Relaxed structures from a DFT study of an O vacancy holding one H in amorphous In-Ga-Zn oxide (In:Ga:Zn = 2:1:1)

They can include metastable forms and reference structures, such as a clean host or a free molecule. Learned potentials proposed many of the starting structures, and made any amorphous part.

A periodic cell (Ga18HIn36O98Zn18, charge -1), relaxed in r2SCAN:
171
Lattice="13.0108 0 0 0 13.0108 0 0 0 13.0108" pbc="T T T"
In 12.185 0.562 0.19
O 7.314 3.369 0.218
Zn 5.219 6.337 0.222
O 8.934 6.932 0.25
O 5.799 10.447 0.192
Zn 8.041 5.176 0.275
O 11.659 6.853 0.416
Zn 4.316 3.207 0.68
O 12.831 4.076 0.749
Zn 10.496 11.052 0.681
In 1.333 10.693 0.771
O 5.364 1.301 0.856
Ga 7.175 1.65 0.893
Ga 0.207 5.863 1.085
O 6.406 7.634 1.088
O 3.238 9.813 1.276
O 4.669 4.936 1.357
Zn 11.067 3.406 1.464
O 9.592 4.737 1.475
Zn 2.455 7.891 1.464
O 0.588 8.783 1.468
Zn 1.021 2.699 1.601
O 2.916 2.397 1.742
In 3.499 0.412 1.909
O 12.327 11.153 1.851
O 12.864 1.057 2.046
O 1.712 6.227 2.146
In 10.255 6.783 2.075
Zn 6 10.718 2.075
O 8.222 1.687 2.391
O 9.736 11.819 2.369
O 1.912 11.883 2.53
O 10.394 8.888 2.551
Zn 12.272 9.369 2.768
In 8.585 3.681 2.944
O 12.126 5.965 2.879
O 4.78 12.074 2.935
Ga 0.12 12.471 2.852
O 7.609 9.95 3.038
Zn 9.445 0.489 3.149
Ga 5.002 4.92 3.14
In 6.997 7.791 3.052
Ga 9.412 10.262 3.316
O 10.676 2.994 3.361
O 6.543 3.963 3.435
O 5.223 9.366 3.36
In 3.319 10.384 3.379
O 0.916 3.361 3.468
O 8.602 6.479 3.462
O 5.382 6.636 3.788
O 2.682 8.279 3.786
In 0.885 6.917 3.904
O 2.984 0.995 4.168
Ga 2.473 2.826 4.227
O 3.735 4.204 4.248
In 12.204 4.246 4.202
O 12.942 8.685 4.5
O 12.944 12.373 4.634
Ga 4.153 7.691 4.69
Ga 6.347 9.916 4.779
In 4.764 12.992 4.994
O 8.713 3.899 5.05
O 9.902 10.585 5.101
O 9.661 0.575 5.154
O 6.453 1.285 5.154
Zn 6.68 3.195 5.172
Ga 8.849 5.83 5.194
Zn 1.803 12.735 5.221
O 7.558 8.63 5.336
O 3.268 11.312 5.322
O 10.621 5.907 5.527
O 6.372 11.574 5.479
O 0.35 5.643 5.571
O 5 8.989 5.829
In 11.312 11.999 5.808
In 10.127 2.552 5.866
O 12.044 3.149 6.009
O 2.244 2.98 6.138
In 7.798 12.966 6.063
O 4.014 6.582 6.228
Ga 0.421 9.055 6.207
In 3.94 4.417 6.448
O 7.545 6.117 6.407
Ga 11.907 6.283 6.715
In 8.841 9.542 6.704
H 7.199 3.353 6.785
O 2.15 8.895 6.808
O 12.47 10.481 6.948
O 1.272 0.005 7.017
O 4.257 0.551 6.993
In 6.008 7.458 7.035
In 3.834 10.205 7.136
In 0.649 3.969 7.167
O 12.794 7.734 7.383
O 8.684 11.554 7.455
O 11.245 0.098 7.617
In 5.414 2.208 7.56
In 2.506 1.411 7.849
O 10.089 8.327 7.8
O 7.095 0.798 7.923
O 9.391 2.805 7.857
In 7.417 4.737 7.997
O 2.362 5.196 7.991
In 2.841 7.248 7.985
O 12.054 5.132 8.216
O 7.37 8.671 8.198
In 0.702 11.577 8.307
O 4.586 8.484 8.441
O 0.86 2.48 8.62
O 5.852 5.963 8.572
O 5.396 11 8.598
Ga 9.975 12.257 8.623
In 11.79 8.938 8.811
O 2.677 10.866 8.836
Zn 12.355 1.316 8.861
O 3.786 2.697 8.869
Zn 8.76 7.429 8.938
Ga 8.192 1.923 9.018
Zn 7.009 12.166 9.016
O 8.953 5.535 9.128
O 6.607 3.079 9.174
In 10.381 4.011 9.342
Ga 6.123 9.389 9.425
O 10.723 10.82 9.505
O 8.974 0.303 9.742
O 0.299 10.053 9.718
In 2.832 4.141 9.878
O 2.144 7.779 9.932
Ga 4.167 11.704 9.874
O 0.115 12.817 9.896
Zn 12.816 5.9 9.963
O 3.223 0.3 10.05
O 11.332 2.295 10.188
O 7.574 10.683 10.23
Ga 2.095 9.618 10.277
Zn 5.544 6.556 10.357
O 11.955 7.58 10.479
O 8.635 2.878 10.635
O 0.989 4.569 10.663
O 9.011 8.05 10.8
O 5.718 12.615 10.75
O 3.811 5.7 10.858
O 11.196 4.947 11.05
O 6.018 8.38 10.99
In 9.53 10.059 11.001
Zn 12.198 11.342 11.046
O 3.794 10.278 11.053
In 6.61 3.622 11.239
In 1.627 0.279 11.357
Ga 2.594 6.882 11.538
In 9.655 1.284 11.578
O 4.605 3.012 11.711
In 12.543 3.39 11.672
In 10.355 6.692 11.709
In 4.574 0.958 11.815
O 6.605 5.648 11.849
O 1.535 9.47 12.038
In 7.092 11.674 12.098
O 11.308 9.865 12.224
O 10.687 12.493 12.175
O 0.725 1.832 12.352
In 12.817 8.375 12.414
O 1.089 6.634 12.52
In 7.514 8.351 12.513
O 0.428 12.012 12.478
O 7.886 0.513 12.62
Ga 4.246 9.549 12.696
O 3.78 7.697 12.799
O 8.549 10.26 12.84
O 3.129 12.9 12.878
O 10.92 2.243 12.956

A periodic cell (Ga18HIn36O98Zn18, charge -1), relaxed in HSE06:
171
Lattice="13.0108 0 0 0 13.0108 0 0 0 13.0108" pbc="T T T"
In 12.196 0.588 0.172
O 7.351 3.33 0.209
Zn 5.215 6.327 0.226
O 8.942 6.907 0.239
O 5.784 10.477 0.216
Zn 8.045 5.151 0.277
O 11.663 6.872 0.431
Zn 4.357 3.17 0.708
O 12.832 4.086 0.723
Zn 10.51 11.063 0.686
In 1.341 10.708 0.777
O 5.387 1.261 0.898
Ga 7.191 1.623 0.898
Ga 0.199 5.868 1.08
O 6.408 7.643 1.053
O 3.232 9.809 1.286
Zn 11.054 3.426 1.418
O 4.709 4.911 1.364
O 9.577 4.744 1.502
Zn 2.432 7.897 1.452
O 0.584 8.807 1.461
Zn 1.041 2.696 1.561
O 2.943 2.395 1.809
In 3.506 0.401 1.948
O 12.329 11.164 1.854
O 12.897 1.049 2.014
In 10.24 6.785 2.089
Zn 6.003 10.728 2.098
O 1.678 6.247 2.16
O 8.235 1.67 2.395
O 9.725 11.788 2.385
O 10.402 8.876 2.571
O 1.91 11.861 2.56
Zn 12.272 9.383 2.769
Ga 0.123 12.477 2.846
O 12.102 5.953 2.878
In 8.617 3.644 2.957
In 6.965 7.808 3.012
O 4.771 12.063 2.966
Ga 5.051 4.918 3.14
O 7.613 9.932 3.067
Zn 9.418 0.449 3.179
O 10.702 2.98 3.312
Ga 9.418 10.239 3.344
O 0.944 3.368 3.429
O 6.593 3.975 3.447
O 8.565 6.528 3.438
O 5.234 9.369 3.375
In 3.326 10.37 3.393
O 5.369 6.651 3.755
O 2.682 8.282 3.8
In 0.849 6.936 3.9
Ga 2.515 2.823 4.148
In 12.228 4.205 4.135
O 2.993 0.982 4.182
O 3.794 4.175 4.237
O 12.967 8.71 4.506
O 12.924 12.405 4.625
Ga 4.151 7.682 4.692
Ga 6.356 9.908 4.804
O 8.769 3.929 5.04
In 4.772 12.989 5.01
O 6.465 1.263 5.133
O 9.928 10.585 5.121
O 9.634 0.587 5.178
Zn 6.697 3.168 5.167
Ga 8.79 5.87 5.17
Zn 1.803 12.691 5.206
O 3.283 11.293 5.339
O 7.573 8.654 5.392
O 0.282 5.663 5.541
O 6.375 11.572 5.488
O 10.514 6.141 5.558
O 4.997 8.974 5.833
In 11.334 11.987 5.827
In 10.111 2.548 5.878
O 11.998 3.213 5.964
O 2.222 3.04 6.073
In 7.779 12.973 6.095
O 4.008 6.571 6.217
Ga 0.428 9.056 6.222
O 7.406 6.052 6.317
In 3.95 4.423 6.414
Ga 11.852 6.318 6.699
In 8.854 9.559 6.729
H 7.246 3.298 6.791
O 2.153 8.88 6.826
O 4.237 0.612 6.968
In 6.009 7.465 7.037
O 12.52 10.505 6.957
O 1.29 13.004 7.008
In 0.614 4.027 7.101
In 3.835 10.182 7.149
O 12.764 7.75 7.38
O 8.685 11.563 7.464
O 11.248 0.08 7.618
In 5.368 2.235 7.626
In 2.458 1.508 7.695
O 7.062 0.8 7.944
O 9.411 2.761 7.86
O 10.089 8.409 7.874
In 7.364 4.738 7.957
O 2.334 5.219 7.959
In 2.861 7.249 7.985
O 12.018 5.151 8.182
O 7.371 8.644 8.207
In 0.74 11.598 8.328
O 4.587 8.481 8.431
O 0.816 2.522 8.513
O 5.84 5.972 8.568
O 5.4 10.983 8.621
Ga 9.977 12.257 8.631
In 11.818 8.958 8.832
O 2.695 10.857 8.85
Zn 12.36 1.326 8.862
O 3.704 2.651 8.911
Zn 8.777 7.419 8.944
Ga 8.182 1.921 9.008
O 8.941 5.514 9.018
Zn 7.007 12.166 9.049
O 6.601 3.096 9.176
In 10.355 4.012 9.325
Ga 6.142 9.374 9.429
O 10.735 10.844 9.537
O 8.974 0.307 9.74
O 0.316 10.072 9.72
In 2.767 4.164 9.814
Zn 12.773 5.901 9.922
O 2.163 7.782 9.933
Ga 4.183 11.675 9.908
O 0.149 12.842 9.899
O 3.27 0.254 10.158
O 11.332 2.323 10.169
O 7.595 10.663 10.235
Ga 2.105 9.614 10.289
Zn 5.534 6.523 10.364
O 11.97 7.594 10.493
O 8.621 2.857 10.626
O 0.95 4.578 10.637
O 3.776 5.668 10.841
O 9.038 8.026 10.807
O 5.745 12.58 10.787
O 11.159 4.957 11.028
O 6.042 8.353 10.98
In 9.542 10.033 10.995
O 3.804 10.248 11.072
Zn 12.208 11.358 11.054
In 6.611 3.588 11.253
In 1.644 0.288 11.381
Ga 2.593 6.875 11.534
In 9.64 1.275 11.578
In 12.524 3.401 11.649
In 10.387 6.704 11.732
O 4.666 2.938 11.758
O 6.594 5.609 11.85
In 4.592 0.898 11.865
O 1.525 9.491 12.043
In 7.112 11.637 12.109
O 11.311 9.869 12.223
O 10.701 12.515 12.195
O 0.725 1.855 12.331
In 12.826 8.39 12.424
O 1.098 6.652 12.534
In 7.536 8.311 12.486
O 0.437 12.029 12.487
O 7.904 0.475 12.637
Ga 4.255 9.542 12.721
O 3.778 7.689 12.794
O 8.545 10.215 12.82
O 10.923 2.252 12.919
O 3.112 12.918 12.945

A periodic cell (Ga18HIn36O98Zn18, charge +1), relaxed in r2SCAN:
171
Lattice="13.0108 0 0 0 13.0108 0 0 0 13.0108" pbc="T T T"
O 7.386 3.355 0.115
Zn 5.121 6.24 0.132
In 12.217 0.6 0.216
Zn 8.048 5.166 0.219
O 5.82 10.419 0.217
O 8.88 6.967 0.297
O 11.662 6.89 0.452
Zn 4.251 3.189 0.671
Zn 10.486 11.11 0.715
O 12.821 4.088 0.819
In 1.366 10.718 0.789
O 5.391 1.349 0.944
Ga 7.206 1.732 0.937
O 6.256 7.631 0.922
Ga 0.187 5.872 1.168
Zn 2.38 7.825 1.305
O 3.251 9.743 1.296
O 9.635 4.802 1.433
O 4.474 4.944 1.352
Zn 11.039 3.423 1.516
O 0.58 8.841 1.513
Zn 1.044 2.711 1.628
O 2.931 2.362 1.841
O 12.283 11.223 1.88
In 3.516 0.371 1.971
O 12.852 1.101 2.095
In 10.265 6.844 2.08
Zn 5.977 10.634 2.11
O 1.689 6.257 2.235
O 9.615 11.793 2.403
O 8.119 1.813 2.568
O 1.921 11.859 2.558
O 10.414 8.887 2.662
In 6.851 7.676 2.822
Zn 12.277 9.45 2.8
O 12.098 5.998 2.927
Ga 0.138 12.503 2.879
O 6.565 3.978 3.041
O 4.784 11.977 2.974
Zn 9.318 0.467 3.143
In 8.665 4.101 3.098
Ga 4.942 4.865 3.112
O 7.615 9.784 3.117
O 5.245 9.247 3.396
Ga 9.406 10.242 3.395
In 3.3 10.273 3.393
O 10.596 3.201 3.494
O 0.994 3.374 3.505
O 8.513 6.444 3.452
O 5.361 6.547 3.783
In 0.849 7.008 3.949
Zn 6.655 2.384 3.977
O 2.682 8.265 3.967
O 3.025 0.915 4.228
Ga 2.538 2.756 4.248
In 12.291 4.247 4.217
O 3.976 3.962 4.383
O 12.926 8.775 4.543
Ga 4.184 7.609 4.742
O 12.977 12.38 4.666
Ga 6.497 9.698 4.783
O 9.676 0.559 5.137
O 8.326 3.429 5.117
In 4.752 12.752 5.058
O 6.412 1.047 5.173
O 9.842 10.669 5.181
Ga 8.696 6.734 5.32
Zn 1.815 12.713 5.279
O 7.909 8.464 5.423
O 3.28 11.197 5.37
O 6.488 11.348 5.531
H 7.898 4.179 5.58
O 0.214 5.688 5.592
O 10.359 6.156 5.681
In 11.348 12.038 5.848
In 10.11 2.508 5.903
O 5.181 8.824 5.87
O 12 3.178 6.045
In 7.901 12.781 6.045
O 2.221 3.004 6.141
O 7.388 5.859 6.291
O 3.995 6.491 6.283
Ga 0.424 9.103 6.25
In 3.837 4.382 6.599
Ga 11.797 6.356 6.75
O 2.155 8.913 6.852
In 8.921 9.597 6.882
O 4.338 0.516 7.019
O 12.495 10.542 7.002
O 1.32 0.081 7.069
In 0.596 3.986 7.197
In 5.942 7.294 7.174
In 3.908 10.115 7.168
In 5.654 2.131 7.251
O 12.791 7.764 7.408
O 11.243 0.22 7.625
O 8.758 11.548 7.586
O 7.221 0.725 7.845
O 9.207 2.958 7.805
In 2.642 1.433 7.884
O 10.125 8.332 7.935
In 7.389 4.628 8.023
O 2.23 5.244 8.001
In 2.74 7.261 8.017
O 11.987 5.157 8.224
O 7.358 8.598 8.202
In 0.783 11.614 8.34
O 3.9 3.056 8.449
O 4.558 8.43 8.47
O 5.782 5.805 8.627
O 5.437 10.974 8.614
O 1.029 2.558 8.72
Ga 10.071 12.32 8.696
O 2.742 10.883 8.849
Zn 12.473 1.382 8.92
In 11.856 8.967 8.886
Ga 8.213 1.881 9.029
Zn 8.764 7.417 9.021
Zn 7.066 12.142 9.028
O 6.613 2.957 9.141
O 8.868 5.534 9.145
In 10.319 4.038 9.385
Ga 6.153 9.384 9.443
O 10.792 10.867 9.562
O 9.003 0.315 9.8
In 2.745 4.088 9.83
O 0.357 10.104 9.753
Zn 12.757 5.913 9.948
Ga 4.197 11.736 9.873
O 0.178 12.862 9.922
O 3.284 0.398 10.028
O 2.099 7.796 9.963
O 11.375 2.364 10.166
Ga 2.136 9.639 10.326
O 7.598 10.657 10.262
Zn 5.481 6.53 10.375
O 11.972 7.605 10.541
O 8.67 2.888 10.612
O 0.983 4.675 10.738
O 3.758 5.637 10.832
O 9.031 8.077 10.849
O 5.761 12.609 10.768
O 6.005 8.35 10.966
In 9.573 10.091 11.037
O 11.16 4.979 11.083
O 3.813 10.321 11.086
Zn 12.255 11.377 11.092
In 6.581 3.598 11.186
In 1.685 0.343 11.384
Ga 2.531 6.805 11.506
In 9.64 1.316 11.642
O 4.572 2.972 11.692
In 12.536 3.446 11.717
O 6.566 5.604 11.831
In 10.358 6.724 11.773
In 4.657 0.928 11.893
O 1.538 9.503 12.075
In 7.118 11.675 12.144
O 10.705 12.539 12.218
O 11.331 9.912 12.267
O 0.748 1.889 12.376
In 7.502 8.377 12.468
In 12.822 8.412 12.456
O 0.478 12.07 12.509
O 7.909 0.514 12.728
O 1.135 6.699 12.666
O 3.748 7.673 12.715
Ga 4.266 9.506 12.701
O 8.565 10.267 12.869
O 3.169 12.913 12.912
O 10.927 2.275 12.996

A periodic cell (Ga18HIn36O98Zn18, charge +1), relaxed in HSE06:
171
Lattice="13.0108 0 0 0 13.0108 0 0 0 13.0108" pbc="T T T"
O 7.405 3.324 0.124
In 12.23 0.626 0.19
Zn 8.045 5.152 0.223
Zn 5.125 6.247 0.164
O 5.791 10.452 0.236
O 8.899 6.952 0.267
O 11.665 6.898 0.447
Zn 4.281 3.169 0.704
Zn 10.504 11.12 0.718
O 12.832 4.095 0.788
In 1.349 10.72 0.797
Ga 7.208 1.704 0.943
O 6.293 7.629 0.921
O 5.4 1.315 0.974
Ga 0.182 5.877 1.155
Zn 2.358 7.837 1.295
O 3.23 9.749 1.307
O 9.617 4.818 1.444
O 4.525 4.926 1.38
Zn 11.034 3.448 1.467
O 0.564 8.848 1.495
Zn 1.046 2.721 1.632
O 2.936 2.355 1.87
O 12.284 11.218 1.894
In 3.506 0.364 1.989
O 12.875 1.09 2.062
In 10.261 6.844 2.071
Zn 5.97 10.65 2.128
O 1.669 6.271 2.23
O 9.613 11.774 2.412
O 8.119 1.789 2.571
O 1.913 11.848 2.571
O 10.409 8.873 2.664
In 6.852 7.697 2.822
Zn 12.272 9.439 2.802
O 12.09 5.992 2.913
Ga 0.135 12.506 2.874
O 4.76 11.979 2.996
O 6.613 3.991 3.096
In 8.701 4.087 3.112
Ga 4.99 4.868 3.136
O 7.612 9.783 3.132
Zn 9.317 0.448 3.161
O 10.625 3.195 3.422
O 8.507 6.47 3.445
O 5.245 9.258 3.403
Ga 9.406 10.227 3.402
In 3.3 10.269 3.406
O 0.996 3.382 3.505
O 5.371 6.567 3.775
In 0.84 6.999 3.943
Zn 6.702 2.37 3.99
O 2.687 8.262 3.972
O 3.019 0.917 4.237
Ga 2.554 2.765 4.219
In 12.279 4.232 4.187
O 3.987 3.969 4.376
O 12.954 8.769 4.54
Ga 4.188 7.608 4.745
O 12.952 12.419 4.659
Ga 6.49 9.705 4.794
O 8.411 3.417 5.127
In 4.741 12.761 5.07
O 9.65 0.544 5.158
O 6.409 1.033 5.176
O 9.875 10.641 5.185
Ga 8.673 6.747 5.31
Zn 1.802 12.707 5.275
O 7.904 8.483 5.434
O 3.287 11.195 5.383
O 6.484 11.356 5.53
H 7.971 4.142 5.604
O 0.19 5.684 5.567
O 10.342 6.221 5.678
O 5.175 8.825 5.871
In 11.354 12.013 5.852
In 10.131 2.442 5.976
O 11.982 3.189 6.015
O 2.226 3.035 6.119
In 7.872 12.79 6.073
O 7.382 5.873 6.298
O 4.012 6.485 6.28
Ga 0.429 9.095 6.253
In 3.854 4.384 6.581
Ga 11.787 6.358 6.731
O 2.155 8.897 6.86
In 8.92 9.603 6.882
O 4.331 0.562 7.007
O 12.534 10.557 6.993
O 1.342 0.071 7.077
In 0.585 4.004 7.153
In 5.945 7.306 7.172
In 3.899 10.106 7.176
In 5.651 2.158 7.258
O 12.756 7.776 7.395
O 11.222 0.212 7.604
O 8.754 11.549 7.575
In 2.627 1.481 7.821
O 9.218 2.922 7.826
O 7.201 0.733 7.866
In 7.337 4.633 8.018
O 2.215 5.271 7.966
In 2.768 7.265 8.018
O 10.118 8.384 7.968
O 11.975 5.157 8.192
O 7.357 8.596 8.195
In 0.801 11.618 8.349
O 3.864 3.073 8.462
O 4.559 8.437 8.457
O 5.773 5.834 8.626
O 5.425 10.969 8.63
O 1.009 2.576 8.655
Ga 10.058 12.318 8.692
Zn 12.482 1.387 8.926
In 11.861 8.972 8.891
O 2.741 10.871 8.857
Ga 8.203 1.883 9.044
Zn 8.769 7.406 9.009
O 8.852 5.514 9.095
Zn 7.044 12.151 9.052
O 6.616 2.972 9.166
In 10.294 4.035 9.385
Ga 6.168 9.382 9.439
O 10.785 10.88 9.573
O 0.355 10.106 9.745
O 9.004 0.318 9.8
In 2.697 4.133 9.778
Zn 12.728 5.908 9.916
Ga 4.192 11.723 9.893
O 0.188 12.863 9.918
O 2.122 7.803 9.96
O 3.292 0.371 10.076
O 11.379 2.391 10.141
Ga 2.132 9.637 10.33
O 7.601 10.656 10.258
Zn 5.476 6.511 10.39
O 11.981 7.612 10.539
O 8.668 2.869 10.629
O 0.954 4.671 10.709
O 3.732 5.628 10.826
O 9.05 8.065 10.836
O 5.759 12.591 10.798
O 6.033 8.337 10.951
In 9.57 10.074 11.026
O 11.141 4.988 11.064
O 3.803 10.312 11.1
Zn 12.252 11.38 11.092
In 6.585 3.573 11.212
In 1.689 0.332 11.392
Ga 2.541 6.822 11.508
In 9.619 1.3 11.656
O 4.627 2.927 11.744
In 12.526 3.449 11.689
O 6.553 5.576 11.844
In 10.378 6.733 11.77
In 4.653 0.898 11.921
O 1.523 9.516 12.074
In 7.114 11.646 12.146
O 10.714 12.556 12.24
O 0.738 1.891 12.329
O 11.323 9.912 12.257
In 7.519 8.342 12.446
In 12.821 8.418 12.451
O 0.477 12.075 12.515
O 7.908 0.481 12.738
O 1.14 6.713 12.659
O 3.758 7.681 12.721
Ga 4.252 9.523 12.723
O 8.544 10.232 12.839
O 3.153 12.929 12.943
O 10.931 2.283 12.958

A periodic cell (Ga18HIn36O98Zn18, charge +1), relaxed in r2SCAN:
171
Lattice="13.0108 0 0 0 13.0108 0 0 0 13.0108" pbc="T T T"
In 12.255 0.622 0.231
O 5.849 10.367 0.224
O 7.485 3.393 0.28
Zn 5.202 6.314 0.351
O 8.9 6.967 0.423
Zn 8.027 5.224 0.476
O 11.662 6.875 0.527
Zn 10.428 11.067 0.681
O 12.798 4.094 0.758
In 1.321 10.675 0.831
Zn 4.365 3.182 0.94
Ga 7.248 1.731 1.007
Ga 0.187 5.853 1.132
O 6.375 7.65 1.173
O 3.247 9.761 1.306
Zn 10.994 3.475 1.361
Zn 2.387 7.848 1.482
Zn 1.005 2.77 1.638
O 4.828 4.912 1.579
O 0.559 8.789 1.564
O 9.599 4.777 1.663
O 5.532 1.649 1.773
O 12.348 11.198 1.86
In 3.523 0.435 2.005
O 2.89 2.453 2.002
O 12.962 1.081 2.081
Zn 5.994 10.648 2.126
In 10.254 6.863 2.17
O 1.62 6.216 2.267
O 9.758 11.952 2.427
O 1.949 11.889 2.54
O 8.17 1.751 2.628
O 10.379 8.989 2.584
Zn 12.252 9.45 2.833
Ga 0.158 12.485 2.884
O 11.988 5.872 3.018
O 4.768 12.003 2.979
Zn 9.819 0.753 3.117
In 7.015 7.797 3.109
O 10.703 2.633 3.165
O 7.615 9.967 3.176
In 8.789 3.747 3.261
Ga 5.179 4.89 3.353
O 5.233 9.305 3.437
In 3.301 10.324 3.404
Ga 9.422 10.386 3.363
Zn 6.329 2.084 3.548
O 0.924 3.476 3.512
O 8.643 6.545 3.57
O 6.766 3.998 3.783
O 2.634 8.252 3.853
O 5.452 6.617 3.957
In 0.694 6.898 3.968
Ga 2.514 2.812 4.144
In 12.066 4.015 4.195
O 2.982 0.953 4.253
O 3.983 4 4.446
O 12.868 8.71 4.585
Ga 4.124 7.676 4.714
O 12.934 12.355 4.666
Ga 6.373 9.824 4.878
O 9.692 4.294 5.128
In 4.707 12.817 5.063
O 9.68 0.586 5.198
O 6.391 1.154 5.18
O 9.886 10.591 5.181
Ga 9.004 6.049 5.314
Zn 1.755 12.747 5.291
H 6.864 5.172 5.41
O 3.204 11.267 5.378
O 7.54 8.499 5.489
O 12.934 5.642 5.62
O 6.349 11.47 5.602
O 4.961 8.937 5.886
In 11.3 12.036 5.873
O 12.101 2.913 6.018
In 7.882 12.796 6.004
O 2.143 3.064 6.08
O 7.299 5.707 6.113
In 10.198 2.344 6.277
O 3.962 6.547 6.281
O 10.095 7.102 6.275
Ga 0.36 9.122 6.281
In 3.674 4.48 6.564
Ga 11.706 6.439 6.837
In 8.995 9.343 6.77
O 2.087 8.944 6.874
O 4.304 0.62 7.003
O 12.48 10.592 7.047
O 1.265 0.141 7.087
In 0.482 4.024 7.13
In 5.928 7.411 7.089
In 5.71 2.137 7.169
In 3.824 10.175 7.183
O 12.709 7.831 7.493
O 8.766 11.477 7.518
O 11.133 0.337 7.608
O 7.191 0.681 7.844
In 2.605 1.554 7.767
O 9.052 2.876 7.902
O 2.07 5.361 7.913
In 7.12 4.459 7.996
In 2.744 7.331 8.063
O 11.837 5.142 8.206
O 7.305 8.519 8.238
O 3.864 3.215 8.338
In 0.78 11.672 8.385
O 4.522 8.457 8.493
O 9.922 8.773 8.531
O 5.751 5.903 8.568
O 5.396 10.939 8.6
O 1.037 2.657 8.695
Ga 9.993 12.332 8.671
Zn 12.495 1.421 8.921
O 2.721 10.925 8.883
Zn 7.079 11.994 8.871
O 8.688 5.46 8.955
In 11.886 9.052 8.991
Ga 8.06 1.812 9.149
Zn 8.662 7.342 9.091
O 6.457 2.804 9.409
In 10.159 4.046 9.43
Ga 6.101 9.321 9.466
In 2.573 4.199 9.68
O 10.847 11.074 9.677
O 8.928 0.281 9.85
O 0.376 10.177 9.823
Zn 12.616 5.923 9.936
Ga 4.2 11.723 9.869
O 3.303 0.444 9.992
O 2.112 7.832 10.019
O 0.224 12.951 9.95
O 11.347 2.412 10.084
O 7.551 10.592 10.21
Zn 5.463 6.496 10.403
Ga 2.12 9.666 10.392
O 11.93 7.611 10.595
O 8.668 2.885 10.682
O 0.866 4.713 10.691
O 5.758 12.571 10.715
O 3.691 5.62 10.763
In 9.534 9.944 10.85
O 8.888 7.949 10.961
O 5.926 8.352 11.049
O 11.046 4.991 11.097
O 3.769 10.371 11.147
Zn 12.215 11.449 11.153
In 6.708 3.675 11.346
In 1.743 0.387 11.424
In 4.698 1.084 11.54
Ga 2.553 6.818 11.559
In 9.609 1.261 11.662
In 12.49 3.433 11.651
O 6.554 5.677 11.941
In 10.328 6.736 11.874
O 4.8 3.002 12.039
O 1.536 9.459 12.135
In 7.1 11.632 12.079
O 11.297 9.885 12.219
O 10.722 12.572 12.309
O 0.753 1.927 12.362
In 12.803 8.399 12.493
O 0.557 12.09 12.516
In 7.465 8.383 12.586
O 7.728 0.559 12.683
O 1.119 6.673 12.659
Ga 4.267 9.478 12.722
O 3.771 7.622 12.822
O 8.599 10.289 12.768
O 3.372 0.215 12.895
O 10.944 2.28 12.894
